Relaxed structures from a DFT study of an O vacancy near the interface of monoclinic HfO2(001) on amorphous SiO2

They can include metastable forms and reference structures, such as a clean host or a free molecule. Learned potentials proposed many of the starting structures, and made any amorphous part.

A reaction's end (H2Hf50O177Si39), relaxed in r2SCAN:
268
Lattice="11.4649 0 0 0.1224 11.5557 0 0 0 26.6217" pbc="T T T"
O 10.5 1.831 0.11
O 0.54 4.079 0.059
O 2.88 8.645 0.089
O 7.937 8.82 0.105
O 3.454 11.321 0.089
O 1.18 6.732 0.213
O 6.156 4.165 0.308
O 2.785 2.296 0.51
O 9.644 5.298 0.526
O 0.587 9.309 0.516
O 7.457 0.244 0.625
Hf 5.684 11.396 0.674
O 5.455 7.01 0.759
Hf 3.543 6.779 0.95
Hf 9.992 9.016 0.978
Hf 0.785 2.233 1.23
Hf 7.761 4.492 1.249
Hf 9.125 0.788 1.408
Hf 4.725 3.192 1.387
Hf 0.13 5.583 1.589
Hf 2.404 10.098 1.553
Hf 6.817 7.991 1.681
O 1.19 0.314 1.779
O 8.307 2.687 1.812
O 3.605 4.899 1.753
O 5.844 9.729 1.887
O 10.627 7.355 2.006
O 5.468 1.446 2.364
O 10.128 10.691 2.403
O 7.744 6.168 2.467
O 0.907 3.773 2.551
O 3.283 8.352 2.569
O 10.813 1.749 2.747
O 8.609 8.674 2.722
O 6.291 4.022 2.829
O 1.668 6.271 2.834
O 3.847 10.966 2.788
O 3.538 2.855 3.232
O 10.32 5.117 3.236
O 8.14 0.563 3.291
O 1.242 9.737 3.278
O 5.886 7.584 3.503
Hf 0.208 0.004 3.661
Hf 7.136 2.295 3.693
Hf 2.614 4.619 3.706
Hf 9.486 6.974 3.714
Hf 4.828 9.353 3.754
Hf 3.966 1.056 4.032
Hf 1.765 7.935 4.137
Hf 8.659 10.304 4.102
Hf 10.851 3.356 4.164
Hf 6.309 5.69 4.18
O 1.928 0.794 4.413
O 8.845 3.046 4.512
O 4.312 5.396 4.481
O 6.644 10.043 4.456
O 11.218 7.559 4.571
O 5.858 1.319 5.04
O 1.301 3.642 5.109
O 8.214 5.933 5.124
O 10.54 10.554 5.053
O 3.639 8.253 5.164
O 11.14 1.474 5.348
O 6.59 3.786 5.395
O 2.054 6.082 5.433
O 8.936 8.392 5.369
O 4.363 10.729 5.356
O 3.585 2.049 5.91
O 1.353 8.976 5.93
O 8.271 11.297 5.938
O 10.489 4.385 5.976
O 5.946 6.586 6.064
Hf 1.581 1.744 6.294
Hf 10.837 8.628 6.344
Hf 6.268 10.966 6.304
Hf 8.466 4.062 6.359
Hf 3.918 6.358 6.39
Hf 9.891 0.425 6.722
Hf 5.305 2.756 6.724
Hf 0.762 5.069 6.802
Hf 7.69 7.352 6.793
Hf 3.096 9.658 6.751
O 2.123 11.45 7.045
O 8.95 2.242 7.135
O 4.345 4.533 7.147
O 6.687 9.12 7.093
O 11.309 6.866 7.246
O 6.196 1.053 7.667
O 1.639 3.357 7.722
O 10.87 10.281 7.654
O 8.566 5.657 7.786
O 3.99 7.96 7.774
O 4.765 10.528 7.943
O 0.088 1.3 7.963
O 6.999 3.635 8.007
O 9.334 8.206 8.015
O 2.435 5.92 8.068
O 8.821 0.099 8.534
O 4.262 2.437 8.549
O 1.998 9.308 8.524
O 11.146 4.718 8.652
O 6.658 7.043 8.696
Hf 7.895 1.881 8.915
Hf 5.651 8.813 8.949
Hf 1.076 11.124 8.886
Hf 3.299 4.208 8.995
Hf 10.216 6.532 9.073
Hf 4.686 0.605 9.295
Hf 0.146 2.899 9.39
Hf 9.373 9.831 9.361
Hf 7.08 5.215 9.454
Hf 2.483 7.563 9.467
O 2.687 0.274 9.676
O 7.374 9.571 9.704
O 9.619 2.463 9.869
O 5.06 4.906 9.869
O 0.522 7.095 9.941
O 11.257 10.141 10.217
O 6.566 0.851 10.268
O 2.005 3.192 10.323
O 8.949 5.413 10.437
O 4.418 7.732 10.402
O 5.116 10.232 10.523
O 0.443 1.003 10.561
O 7.305 3.303 10.55
O 2.789 5.613 10.692
O 9.678 7.966 10.671
O 4.287 1.647 11.08
O 2.11 8.832 11.129
O 8.957 10.961 11.146
O 11.248 3.832 11.319
Hf 2.29 1.226 11.545
O 6.684 6.091 11.513
Hf 9.19 3.621 11.617
Hf 7.052 10.453 11.605
Hf 4.69 5.914 11.654
Hf 0.098 8.275 11.704
Hf 6.101 2.205 11.808
Hf 10.737 11.543 11.845
Hf 3.852 9.462 11.918
Hf 1.508 4.646 12.073
Hf 8.424 6.994 12.347
O 7.519 8.734 12.321
O 3.012 11.145 12.34
O 4.958 3.869 12.518
O 1.452 6.909 12.641
O 10.996 9.848 12.729
O 9.613 1.657 12.804
O 7.18 0.676 12.889
O 2.464 2.925 12.887
O 4.023 7.677 13.014
O 7.578 3.081 13.068
O 9.416 4.893 13.107
O 10.467 7.061 13.052
O 5.452 10.502 13.096
O 0.685 0.665 13.167
O 3.197 5.367 13.359
O 4.729 1.595 13.603
Si 3.943 3.108 13.567
Si 2.721 6.897 13.642
Si 8.225 1.71 13.658
Si 10.844 5.501 13.723
Si 5.018 0.052 14.242
O 8.012 6.889 14.287
O 1.604 9.827 14.287
Si 0.827 11.29 14.482
O 3.844 3.469 15.095
O 2.341 7.43 15.122
O 3.917 11.016 15.076
O 10.787 11.025 15.079
O 8.2 1.671 15.28
O 6.114 0.27 15.397
O 10.741 5.356 15.382
O 8.987 9.045 15.47
Si 1.62 8.816 15.572
O 1.525 0.421 15.727
Si 8.265 7.589 15.696
H 0.797 3.476 15.875
O 11.537 8.645 15.968
Si 10.335 9.748 15.987
Si 6.885 1.398 16.243
H 0.934 2.804 16.16
Si 2.914 11.143 16.32
O 6.013 2.767 16.425
O 6.855 7.793 16.442
Si 4.618 3.605 16.494
O 4.792 5.194 16.713
O 2.442 9.629 16.724
O 9.129 6.747 16.797
Si 10.41 5.777 16.918
O 3.473 0.37 17.545
O 0.217 6.571 17.528
O 10.136 10.27 17.487
O 3.585 3.027 17.583
O 4.624 7.739 17.625
O 7.201 0.8 17.711
Si 6.147 8.314 17.774
O 6.396 9.9 17.832
Si 4.239 6.179 17.883
O 10.142 4.614 18.076
O 2.665 6.021 18.095
Si 3.124 1.717 18.389
O 1.544 1.706 18.682
Si 1.241 6.367 18.748
Si 7.049 11.088 18.715
Si 10.064 10.573 19.058
O 5.011 5.668 19.206
O 6.684 7.711 19.197
O 10.79 0.349 19.376
O 8.479 10.728 19.409
Si 10.751 4.355 19.593
O 1.348 7.706 19.628
O 3.998 1.731 19.728
O 0.695 5.157 19.673
Si 0.412 1.452 19.817
O 11.035 2.813 19.949
O 10.759 9.374 19.903
O 5.933 11.352 19.853
Si 6.159 6.431 20.035
O 7.384 5.433 20.292
Si 0.738 8.909 20.488
O 1.833 10.117 20.45
Si 4.839 0.764 20.701
O 9.801 4.856 20.815
O 1.193 0.992 21.184
O 5.88 1.674 21.524
Si 8.357 4.996 21.504
O 5.47 6.803 21.464
Si 2.205 11.23 21.584
O 3.813 11.532 21.569
O 5.242 4.166 21.964
O 0.553 8.475 22.044
O 7.78 3.579 22.117
Si 6.28 2.983 22.363
Si 5.053 5.672 22.546
O 8.33 6.171 22.652
O 1.714 10.606 23.021
O 3.565 5.804 23.1
Si 0.747 9.325 23.406
O 6.036 5.803 23.825
O 6.086 2.478 23.902
O 10.775 9.803 23.95
Si 7.425 6.585 23.956
O 7.134 8.147 24.234
O 10.129 0.694 24.334
O 11.239 2.98 24.422
O 1.73 4.653 24.366
O 8.28 10.401 24.498
O 3.547 1.431 24.587
Si 3.237 5.165 24.561
O 1.336 8.397 24.593
O 10.739 5.504 24.761
Si 9.807 10.757 24.804
Si 4.831 2.427 24.901
O 4.167 3.888 24.944
Si 0.348 4.35 25.069
Si 11.096 1.603 25.209
O 8.17 6.009 25.279
Si 7.276 9.39 25.286
O 1.134 1.06 25.663
O 3.455 6.224 25.704
O 5.944 10.178 25.712
Si 9.7 6.21 25.773
Si 2.767 1.092 25.973
O 10.148 7.722 26.004
Si 1.38 8.215 26.194
O 5.234 1.825 26.372
O 9.974 10.759 26.422

A reaction's end (H2Hf50O177Si39), relaxed in r2SCAN:
268
Lattice="11.4649 0 0 0.1224 11.5557 0 0 0 26.6217" pbc="T T T"
O 0.529 4.071 0.03
O 10.478 1.829 0.079
O 2.874 8.635 0.069
O 7.926 8.844 0.102
O 3.435 11.306 0.075
O 1.178 6.715 0.197
O 6.106 4.153 0.275
O 2.757 2.282 0.484
O 9.642 5.274 0.539
O 0.577 9.292 0.493
O 7.442 0.249 0.596
O 5.459 7.004 0.721
Hf 5.667 11.403 0.659
Hf 3.548 6.771 0.909
Hf 9.979 9.013 0.958
Hf 0.761 2.225 1.204
Hf 7.719 4.495 1.208
Hf 9.104 0.794 1.385
Hf 4.691 3.182 1.362
Hf 2.388 10.086 1.535
Hf 0.119 5.573 1.573
O 3.579 4.898 1.727
Hf 6.803 7.994 1.664
O 1.169 0.305 1.757
O 8.28 2.693 1.78
O 5.82 9.728 1.863
O 10.614 7.35 1.982
O 5.446 1.44 2.338
O 7.725 6.163 2.437
O 10.105 10.69 2.376
O 0.888 3.763 2.525
O 3.265 8.34 2.546
O 10.79 1.743 2.723
O 8.594 8.671 2.7
O 6.266 4.021 2.797
O 1.64 6.262 2.83
O 3.823 10.958 2.773
O 3.515 2.848 3.208
O 10.313 5.117 3.228
O 8.118 0.565 3.265
O 1.223 9.73 3.257
O 5.864 7.58 3.475
Hf 0.312 11.554 3.638
Hf 7.111 2.296 3.668
Hf 2.594 4.614 3.686
Hf 9.47 6.969 3.688
Hf 4.805 9.347 3.736
Hf 3.942 1.05 4.014
Hf 10.83 3.352 4.14
Hf 1.748 7.928 4.118
Hf 8.638 10.305 4.078
Hf 6.288 5.685 4.151
O 1.905 0.789 4.393
O 6.624 10.039 4.434
O 8.823 3.04 4.487
O 4.292 5.389 4.458
O 11.198 7.561 4.548
O 5.834 1.317 5.015
O 10.52 10.55 5.028
O 1.28 3.636 5.081
O 8.191 5.93 5.09
O 3.618 8.249 5.143
O 11.119 1.47 5.328
O 8.913 8.392 5.336
O 4.342 10.723 5.339
O 6.566 3.784 5.369
O 2.038 6.074 5.42
O 3.56 2.041 5.888
O 1.332 8.968 5.915
O 8.253 11.301 5.915
O 10.468 4.378 5.954
O 5.924 6.587 6.03
Hf 1.559 1.738 6.279
Hf 8.444 4.06 6.33
Hf 10.813 8.633 6.313
Hf 6.247 10.968 6.281
Hf 3.901 6.343 6.376
Hf 9.871 0.433 6.699
Hf 5.274 2.756 6.709
Hf 3.075 9.646 6.737
Hf 0.749 5.054 6.771
Hf 7.666 7.353 6.757
O 2.094 11.439 7.025
O 8.936 2.248 7.123
O 4.315 4.527 7.133
O 6.68 9.13 7.08
O 11.293 6.858 7.209
O 6.178 1.05 7.645
O 10.848 10.29 7.627
O 1.608 3.356 7.686
O 8.54 5.658 7.74
O 3.97 7.946 7.749
O 4.747 10.517 7.92
O 0.067 1.307 7.953
O 6.973 3.627 7.982
O 9.321 8.211 7.971
O 2.401 5.906 8.063
O 8.799 0.109 8.518
O 4.234 2.425 8.526
O 1.987 9.293 8.524
O 11.124 4.711 8.638
O 6.622 7.036 8.645
Hf 7.876 1.894 8.901
Hf 5.621 8.808 8.925
Hf 1.062 11.116 8.868
Hf 3.246 4.188 9.009
Hf 10.206 6.519 9
Hf 4.675 0.599 9.274
Hf 9.355 9.847 9.317
Hf 0.125 2.895 9.391
Hf 7.019 5.212 9.414
Hf 2.451 7.525 9.458
O 2.677 0.248 9.65
O 7.367 9.509 9.717
O 5.024 4.871 9.839
O 9.587 2.491 9.88
O 0.471 7.101 9.933
O 6.575 0.84 10.243
O 11.234 10.111 10.187
O 1.97 3.117 10.255
O 8.913 5.447 10.38
O 4.375 7.741 10.371
O 0.413 0.983 10.532
O 7.291 3.317 10.544
O 5.121 10.227 10.499
O 9.617 7.974 10.601
O 2.758 5.59 10.714
O 4.296 1.615 11.053
O 8.949 10.926 11.132
O 2.067 8.767 11.155
O 11.192 3.835 11.417
O 6.634 6.155 11.405
Hf 2.275 1.252 11.507
Hf 9.151 3.642 11.626
Hf 4.618 5.908 11.618
Hf 7.041 10.423 11.597
Hf 0.095 8.273 11.696
Hf 6.098 2.179 11.792
Hf 10.731 11.543 11.825
Hf 3.816 9.484 11.887
Hf 8.419 7.043 12.03
Hf 1.361 4.698 12.328
O 2.984 11.155 12.317
O 7.484 8.711 12.408
O 5.001 3.848 12.484
O 11.032 9.861 12.706
O 9.62 1.65 12.79
O 2.534 2.9 12.798
O 1.375 6.825 12.775
O 7.196 0.628 12.871
O 8.997 5.131 12.993
O 10.327 7.206 12.985
O 3.959 7.776 13.019
O 0.685 0.682 13.138
O 7.592 3.033 13.062
O 5.436 10.497 13.063
O 3.384 5.451 13.331
Si 3.967 3.1 13.525
H 11.247 5.145 13.5
O 4.777 1.588 13.579
Si 8.232 1.659 13.641
Si 2.74 6.903 13.681
H 1.354 4.473 14.118
Si 10.02 5.9 14.066
Si 5.028 0.044 14.217
O 1.605 9.833 14.294
Si 0.853 11.315 14.456
O 8.643 6.833 14.634
O 3.842 3.432 15.061
O 3.92 11.034 15.053
O 10.809 11.056 15.05
O 2.362 7.443 15.163
O 8.207 1.64 15.264
O 6.132 0.225 15.375
O 10.438 5.318 15.585
Si 1.639 8.832 15.587
O 1.543 0.451 15.704
O 8.998 9.205 15.79
Si 8.489 7.671 16.002
O 11.552 8.68 16.019
Si 10.431 9.872 16.094
Si 6.887 1.365 16.219
Si 2.925 11.166 16.302
O 5.998 2.721 16.405
Si 4.602 3.565 16.463
O 6.962 7.694 16.492
O 4.787 5.154 16.677
O 2.464 9.656 16.726
Si 10.447 5.796 17.142
O 9.329 6.972 17.212
O 3.491 0.371 17.536
O 0.431 6.414 17.506
O 3.573 3.01 17.573
O 4.705 7.682 17.64
O 10.441 10.523 17.555
O 7.224 0.776 17.685
Si 6.215 8.276 17.798
O 6.452 9.864 17.807
Si 4.357 6.112 17.91
O 10.177 4.679 18.328
O 2.822 5.957 18.308
Si 3.148 1.701 18.403
Si 7.101 11.062 18.686
O 1.577 1.671 18.758
Si 1.365 6.369 18.818
O 5.263 5.574 19.135
Si 10.158 10.666 19.127
O 6.759 7.727 19.237
O 8.546 10.71 19.349
O 10.786 0.444 19.629
O 1.418 7.795 19.555
O 4.066 1.703 19.716
Si 10.853 4.424 19.813
O 0.763 5.28 19.85
O 5.999 11.318 19.84
O 10.826 9.422 19.924
Si 0.498 1.494 19.961
O 11.205 2.893 20.127
Si 6.284 6.411 20.051
O 7.544 5.483 20.378
Si 0.815 8.955 20.477
O 1.9 10.171 20.468
Si 4.921 0.747 20.689
O 9.915 4.868 21.059
O 1.324 1.03 21.297
O 5.488 6.76 21.43
O 5.979 1.667 21.485
Si 8.429 5.012 21.642
Si 2.308 11.237 21.636
O 3.919 11.522 21.595
O 5.268 4.139 21.933
O 0.634 8.477 22.02
O 7.808 3.594 22.199
Si 6.309 2.97 22.364
Si 5.054 5.64 22.517
O 8.351 6.18 22.786
O 3.556 5.776 23.046
O 1.806 10.575 23.053
Si 0.796 9.315 23.395
O 6.005 5.772 23.823
O 6.051 2.45 23.886
O 10.819 9.815 23.913
Si 7.374 6.568 24.037
O 10.108 0.687 24.305
O 1.677 4.716 24.33
O 7.069 8.128 24.279
O 11.249 2.963 24.39
Si 3.206 5.165 24.516
O 8.297 10.351 24.456
O 3.514 1.401 24.562
O 1.334 8.357 24.58
O 10.658 5.462 24.75
Si 9.819 10.737 24.769
Si 4.788 2.409 24.873
O 4.104 3.862 24.892
Si 0.316 4.347 25.044
Si 11.08 1.591 25.181
Si 7.266 9.4 25.281
O 8.092 5.994 25.384
O 1.108 1.032 25.644
O 3.46 6.217 25.66
O 5.942 10.208 25.684
Si 9.66 6.187 25.789
Si 2.74 1.069 25.954
O 10.115 7.701 25.989
Si 1.375 8.197 26.18
O 5.194 1.817 26.347
O 9.974 10.745 26.388

A reaction's end (H2Hf50O177Si39), relaxed in r2SCAN:
268
Lattice="11.4649 0 0 0.1224 11.5557 0 0 0 26.6217" pbc="T T T"
O 0.514 4.082 0.038
O 10.474 1.838 0.085
O 2.86 8.643 0.077
O 7.915 8.849 0.101
O 3.429 11.318 0.07
O 1.151 6.727 0.186
O 6.115 4.163 0.278
O 2.753 2.295 0.489
O 9.64 5.292 0.539
O 0.567 9.311 0.499
O 7.434 0.255 0.608
Hf 5.658 11.411 0.678
O 5.434 7.009 0.753
Hf 3.521 6.784 0.946
Hf 9.971 9.029 0.964
Hf 0.757 2.241 1.21
Hf 7.724 4.506 1.216
Hf 9.099 0.806 1.391
Hf 4.701 3.196 1.373
Hf 2.389 10.106 1.537
Hf 0.115 5.588 1.578
O 3.581 4.897 1.728
Hf 6.8 7.996 1.668
O 1.167 0.321 1.752
O 8.284 2.706 1.783
O 5.826 9.733 1.867
O 10.607 7.362 1.976
O 5.455 1.454 2.348
O 7.73 6.175 2.443
O 10.107 10.704 2.377
O 0.895 3.78 2.531
O 3.274 8.366 2.549
O 10.791 1.76 2.724
O 8.592 8.687 2.699
O 6.272 4.036 2.801
O 1.669 6.29 2.794
O 3.838 10.982 2.76
O 3.532 2.868 3.223
O 10.322 5.137 3.235
O 8.125 0.582 3.273
O 1.235 9.754 3.261
O 5.881 7.6 3.493
Hf 0.195 0.018 3.639
Hf 7.116 2.312 3.678
Hf 2.601 4.632 3.682
Hf 9.471 6.989 3.692
Hf 4.816 9.365 3.738
Hf 3.951 1.065 4.022
Hf 10.836 3.367 4.149
Hf 1.759 7.945 4.115
Hf 8.643 10.318 4.08
Hf 6.299 5.699 4.163
O 1.913 0.814 4.383
O 4.301 5.411 4.449
O 6.63 10.067 4.43
O 8.831 3.056 4.488
O 11.205 7.596 4.525
O 5.846 1.333 5.025
O 10.528 10.568 5.024
O 1.295 3.65 5.087
O 8.204 5.945 5.098
O 3.627 8.269 5.137
O 11.127 1.486 5.323
O 8.918 8.409 5.332
O 4.348 10.746 5.333
O 6.576 3.797 5.372
O 2.039 6.088 5.383
O 3.573 2.045 5.906
O 1.343 8.977 5.916
O 8.261 11.314 5.92
O 10.48 4.376 5.96
O 5.934 6.59 6.046
Hf 1.569 1.761 6.279
Hf 8.455 4.075 6.334
Hf 10.821 8.649 6.303
Hf 6.255 10.988 6.284
Hf 3.901 6.353 6.369
Hf 9.881 0.45 6.694
Hf 5.284 2.778 6.722
Hf 3.085 9.676 6.727
Hf 0.777 5.062 6.769
Hf 7.668 7.374 6.765
O 2.097 11.466 7.009
O 8.948 2.264 7.13
O 4.327 4.535 7.118
O 6.679 9.144 7.061
O 11.276 6.853 7.161
O 10.858 10.306 7.616
O 6.196 1.063 7.661
O 1.615 3.352 7.706
O 8.546 5.667 7.75
O 3.981 7.97 7.729
O 0.06 1.315 7.944
O 4.757 10.544 7.92
O 6.984 3.639 7.983
O 2.405 5.928 8
O 9.333 8.233 7.964
O 8.818 0.127 8.522
O 2.006 9.362 8.508
O 4.278 2.454 8.57
O 11.139 4.731 8.63
O 6.683 7.086 8.676
Hf 7.874 1.906 8.902
Hf 5.628 8.831 8.93
Hf 1.066 11.141 8.855
Hf 3.29 4.211 9.04
Hf 10.218 6.535 8.969
Hf 4.703 0.607 9.292
Hf 9.366 9.866 9.303
Hf 0.118 2.902 9.368
Hf 7.038 5.225 9.422
Hf 2.475 7.571 9.394
O 2.699 0.28 9.635
O 5.045 5.016 9.739
O 7.379 9.556 9.695
O 0.438 7.232 9.831
O 9.6 2.484 9.896
O 11.238 10.125 10.171
O 6.608 0.841 10.26
O 1.952 3.132 10.281
O 4.373 7.833 10.346
O 8.972 5.441 10.412
O 0.443 0.981 10.533
O 7.298 3.322 10.541
O 5.141 10.259 10.515
O 2.616 5.845 10.572
O 9.608 7.959 10.615
O 4.333 1.6 11.103
O 8.963 10.912 11.145
O 2.055 8.743 11.176
O 11.26 3.84 11.372
O 6.678 6.026 11.438
Hf 2.318 1.15 11.523
Hf 9.243 3.658 11.61
Hf 4.544 5.72 11.608
Hf 7.042 10.441 11.578
Hf 0.105 8.235 11.678
Hf 6.147 2.192 11.817
Hf 10.754 11.521 11.806
Hf 1.753 4.546 11.893
Hf 3.858 9.36 11.879
Hf 8.38 7.026 11.958
O 7.445 8.669 12.328
O 3.018 11.055 12.299
O 5.088 3.792 12.678
O 1.209 6.707 12.731
O 11.063 9.833 12.684
O 9.678 1.605 12.821
O 7.214 0.638 12.883
O 2.562 2.762 12.863
O 7.689 3.045 13.048
O 3.852 7.613 12.995
O 0.721 0.625 13.131
O 9.276 5.055 13.117
O 10.224 7.285 13.149
O 5.471 10.406 13.094
O 3.125 5.304 13.34
Si 8.278 1.655 13.642
Si 4 2.966 13.584
Si 2.574 6.814 13.623
O 4.789 1.479 13.653
H 0.787 3.578 14.037
H 0.563 4.273 14.2
Si 9.787 6.113 14.209
O 1.587 9.758 14.291
Si 5.173 11.491 14.256
Si 0.852 11.243 14.434
O 8.391 6.786 14.765
O 10.794 11.025 15.027
O 3.786 3.372 15.099
O 2.227 7.34 15.127
O 3.951 10.9 15.099
O 8.2 1.628 15.27
O 6.165 0.137 15.406
O 10.573 5.54 15.524
Si 1.575 8.755 15.578
O 1.553 0.368 15.685
O 8.937 9.198 15.797
O 11.478 8.647 16.001
Si 8.371 7.709 16.101
Si 10.388 9.863 16.079
Si 6.887 1.319 16.222
Si 2.912 11.064 16.307
O 5.971 2.663 16.4
Si 4.576 3.507 16.485
O 6.869 7.73 16.605
O 4.765 5.098 16.717
O 2.411 9.559 16.725
Si 10.479 5.892 17.15
O 9.283 6.981 17.237
O 3.452 0.284 17.549
O 10.405 10.524 17.535
O 3.55 2.94 17.589
O 0.429 6.526 17.571
O 7.222 0.761 17.707
O 4.61 7.659 17.686
Si 4.323 6.07 17.937
Si 6.087 8.316 17.883
O 6.327 9.899 17.856
O 10.212 4.7 18.253
O 2.787 5.878 18.321
Si 3.113 1.624 18.402
O 1.538 1.606 18.739
Si 7.072 11.06 18.719
Si 1.374 6.376 18.873
Si 10.138 10.63 19.115
O 5.237 5.576 19.169
O 6.654 7.786 19.313
O 8.523 10.643 19.336
O 10.744 0.409 19.647
O 1.494 7.782 19.633
O 4.024 1.647 19.717
Si 10.827 4.417 19.774
Si 0.46 1.469 19.946
O 0.728 5.28 19.864
O 10.843 9.376 19.868
O 6.015 11.329 19.908
O 11.166 2.878 20.052
Si 6.228 6.437 20.097
O 7.513 5.534 20.385
Si 0.821 8.958 20.491
O 1.881 10.194 20.48
Si 4.895 0.745 20.725
O 9.868 4.854 21.001
O 1.289 1.047 21.294
O 5.929 1.7 21.504
O 5.437 6.78 21.471
Si 8.402 5.028 21.632
O 3.891 11.529 21.635
Si 2.277 11.259 21.656
O 5.239 4.163 21.958
O 0.603 8.502 22.032
O 7.78 3.61 22.183
Si 6.282 2.995 22.381
Si 5.027 5.656 22.561
O 8.347 6.186 22.784
O 3.534 5.798 23.088
O 1.764 10.602 23.066
Si 0.764 9.335 23.411
O 6.005 5.784 23.842
O 6.052 2.474 23.904
O 10.783 9.822 23.918
Si 7.374 6.585 24.042
O 10.099 0.699 24.307
O 1.67 4.703 24.346
O 7.066 8.145 24.274
O 11.222 2.978 24.396
O 8.272 10.378 24.464
O 3.514 1.422 24.569
Si 3.189 5.172 24.555
O 1.319 8.381 24.586
O 10.656 5.482 24.75
Si 9.795 10.755 24.777
Si 4.787 2.425 24.893
O 4.106 3.88 24.914
Si 0.3 4.357 25.054
Si 11.07 1.603 25.186
Si 7.25 9.415 25.288
O 8.094 6.014 25.384
O 1.104 1.051 25.637
O 3.438 6.226 25.694
O 5.925 10.217 25.695
Si 9.661 6.21 25.793
Si 2.734 1.085 25.958
O 10.109 7.725 25.984
Si 1.36 8.213 26.188
O 5.194 1.827 26.361
O 9.959 10.761 26.393
